Trigonal ScPd2Ga4 from first principles

ScPd2Ga4 was modelled from ScIr2Ga4 (R-3m; itself a constructed crystal) by replacing Ir by Pd.

Structure relaxed by r2SCAN in a DFT program. Relaxed separately: the hybrid HSE06, PBEsol and the machine-learned potential MACE-MPA-0.

Computing times, on virtual CPUs of a shared AMD EPYC server
Method | k-points | One run
r2SCAN | 11×11×11 | 93 s on 1 CPU
PBEsol | 11×11×11 | 64 s on 1 CPU
r2SCAN+rVV10 | 11×11×11 | 82 s on 4 CPUs
HSE06 | 9×9×9 | 44 s on 12 CPUs
HSE12s | 9×9×9 | 54 s on 12 CPUs
MACE-MPA-0 | n/a | under 1 s on 1 CPU
PBEsol+DMFT (w2dynamics) | 10×10×10 | not given
One run is the wall time to compute the 7-atom cell from scratch, at fixed geometry with those k-points, plus any analysis of its bands, orbitals and charges, which differs between methods. DMFT's k-points and times are for primitive cells, which can have fewer atoms, and one run covers its bands and all the iterations of its loop.

HSE06 tends to make a metal's bands too wide and its moments too large, so a GGA is often nearer to measurement. The density of states is a broadened average over interpolated bands, and can be 20% or more from the value at the Fermi level itself.

data_ScPd2Ga4
_symmetry_space_group_name_H-M 'R-3m'
_symmetry_Int_Tables_number 166
_cell_length_a 4.342
_cell_length_b 4.342
_cell_length_c 21.423
_cell_angle_alpha 90
_cell_angle_beta 90
_cell_angle_gamma 120
loop_
_atom_site_label
_atom_site_fract_x
_atom_site_fract_y
_atom_site_fract_z
Sc1 0 0 0
Ga1 0 0 0.1326
Ga2 0 0 0.3912
Pd1 0 0 0.2515

Property | Method and value
Formation energy (eV/atom) | r2SCAN gives −0.633, HSE06 gives −0.717, PBEsol gives −0.649, MACE-MPA-0 gives −0.619
Volume per atom (Å³) | r2SCAN gives 16.66, HSE06 gives 16.76, PBEsol gives 16.38, MACE-MPA-0 gives 17.20
Bulk modulus (GPa) | r2SCAN gives 113, HSE06 gives 108, PBEsol gives 115, MACE-MPA-0 gives 91
Density of states at E_F (states/eV per atom) | r2SCAN gives 0.32, HSE06 gives 0.27, PBEsol gives 0.33
Shear modulus (GPa) | r2SCAN gives 35, HSE06 gives 35, PBEsol gives 35, MACE-MPA-0 gives 26
Debye temperature from elasticity (K) | r2SCAN gives 280, HSE06 gives 281, PBEsol gives 279, MACE-MPA-0 gives 244
Highest phonon at Γ (cm⁻¹) | PBEsol gives 263, MACE-MPA-0 gives 225

It has no band gap in r2SCAN. It has none in HSE06 or HSE12s either. Dynamical mean-field theory (PBEsol+DMFT in w2dynamics; U = 5.1 eV and J = 0.7 eV on Pd d) describes the paramagnet at 600 K. Such results depend on U and J. The paramagnet is a Fermi liquid. It has a mass enhancement of 1.0 and no large unscreened d moment.

At 0 K, PBEsol finds no imaginary vibration at the zone centre.